Orthorhombic Ga2S2Te from first principles

This crystal was derived from Sc2S2Te (Immm; itself a constructed crystal) by replacing Sc by Ga.

The geometry is from r2SCAN (VASP, 450 eV cutoff) under symmetry constraints. Values from PBEsol (VASP), the machine-learned potential SevenNet-l3i5 and TM (VASP) follow a separate relaxation.

Computing times, on virtual CPUs of a shared Intel Xeon server
Method | k-points | One run
r2SCAN (VASP) | 10×10×10 | 3.3 min on 2 CPUs
PBEsol (VASP) | 10×10×10 | 2.2 min on 1 CPU
TM (VASP) | 10×10×10 | 1.8 min on 6 CPUs
HSE06 (VASP) | 6×6×6 | 20 min on 16 CPUs
SevenNet-l3i5 | n/a | under 1 s on 1 CPU
One run is the wall time to compute the 5-atom cell from scratch, at fixed geometry with those k-points, plus any analysis of its bands, orbitals and charges, which differs between methods.

A machine-learned potential finds that this structure, once disturbed, distorts and gains at least 156 meV per atom. The formation energy's elemental references include the S8 molecule. TM is Tao and Mo's meta-GGA, which comes from an expansion of the density matrix. The density of states is a broadened average over interpolated bands, and can be 20% or more from the value at the Fermi level itself.

data_Ga2S2Te
_symmetry_space_group_name_H-M 'Immm'
_symmetry_Int_Tables_number 71
_cell_length_a 3.579
_cell_length_b 5.262
_cell_length_c 12.201
_cell_angle_alpha 90
_cell_angle_beta 90
_cell_angle_gamma 90
loop_
_atom_site_label
_atom_site_fract_x
_atom_site_fract_y
_atom_site_fract_z
S1 0 0.5 0.1951
Ga1 0 0 0.1795
Te1 0.5 0 0

At 0 K, PBEsol finds a vibration that is very soft or unstable.

Property | r2SCAN | PBEsol | SevenNet-l3i5 | TM
Formation energy (eV/atom) | −0.401 | −0.346 | −0.352 | −0.397
Volume per atom (Å³) | 22.98 | 22.37 | 23.79 | 22.15
Density of states at E_F (states/eV per atom) | 0.20 | 0.22 | n/a | 0.19
Highest phonon at Γ (cm⁻¹) | n/a | n/a | 290 | n/a

It has no band gap in r2SCAN, and the states at the Fermi level are mainly Te p and S p.